Relaxed point defects in RuAs2Mn (Pmc21)

Each is one defect in a periodic cell, named by the atoms that it adds and removes. Nearby atoms may have rearranged, and its site needn't be the most stable one. Unless it was free, the lattice is the bulk crystal's, which may come from another functional.

One Mn vacancy (As32Mn15Ru16, net moment 46.2 μB), relaxed in r2SCAN:
63
Lattice="7.2159 -6.1326 -5.6457 7.2159 -6.1326 5.6457 14.4318 -24.5303 0" pbc="T T T"
Ru 14.589 -18.684 -5.597
Ru 7.394 -6.452 -5.602
Mn 16.236 -21.744 -2.862
Ru 21.467 -30.365 -2.778
Mn 19.869 -27.936 -2.843
Ru 18.223 -24.213 -2.776
Ru 14.276 -18.083 -2.779
Mn 12.603 -15.671 -2.843
Ru 11 -11.971 -2.763
Mn 9.02 -9.468 -2.827
As 25.294 -32.674 -1.678
As 18.074 -26.555 -1.697
As 14.413 -20.408 -1.718
As 18.058 -20.408 -1.718
As 14.397 -14.29 -1.697
As 7.178 -8.144 -1.678
As 21.686 -26.568 -1.639
As 10.786 -14.303 -1.639
As 23.452 -29.691 -1.352
As 16.236 -23.541 -1.301
As 16.236 -17.447 -1.331
As 9.02 -11.294 -1.302
As 19.835 -23.583 -1.001
As 12.63 -17.448 -1.006
As 12.636 -11.318 -1.001
As 5.41 -5.182 -1.006
Ru 25.063 -30.919 0.047
Mn 19.864 -27.326 -0.016
Ru 17.862 -24.85 0.044
Mn 12.654 -21.19 -0.018
Mn 16.236 -21.104 -0.026
Mn 12.607 -15.06 -0.016
Ru 10.667 -12.551 0.049
Mn 5.386 -8.925 -0.018
Mn 9.02 -8.824 -0.029
Ru 7.409 -6.389 0.047
Mn 1.804 -2.731 -0.032
Ru 14.608 -18.718 0.052
Ru 17.864 -18.718 0.052
As 21.743 -28.611 1.148
As 14.475 -22.515 1.129
As 17.996 -22.515 1.129
As 14.452 -16.388 1.128
As 10.729 -16.346 1.148
As 7.242 -10.233 1.13
As 10.798 -10.233 1.13
As 3.588 -4.123 1.128
As 19.849 -25.508 1.518
As 12.634 -19.375 1.522
As 12.623 -13.243 1.518
As 5.406 -7.11 1.522
As 9.02 -13.315 1.725
As 23.452 -31.597 1.821
As 16.236 -25.494 1.816
As 16.236 -19.352 1.828
Mn 19.856 -27.962 2.791
Mn 16.236 -21.719 2.821
Mn 12.616 -15.697 2.791
Mn 9.02 -9.472 2.802
Ru 21.464 -30.346 2.87
Ru 18.22 -24.232 2.868
Ru 14.255 -18.104 2.883
Ru 10.979 -11.95 2.867
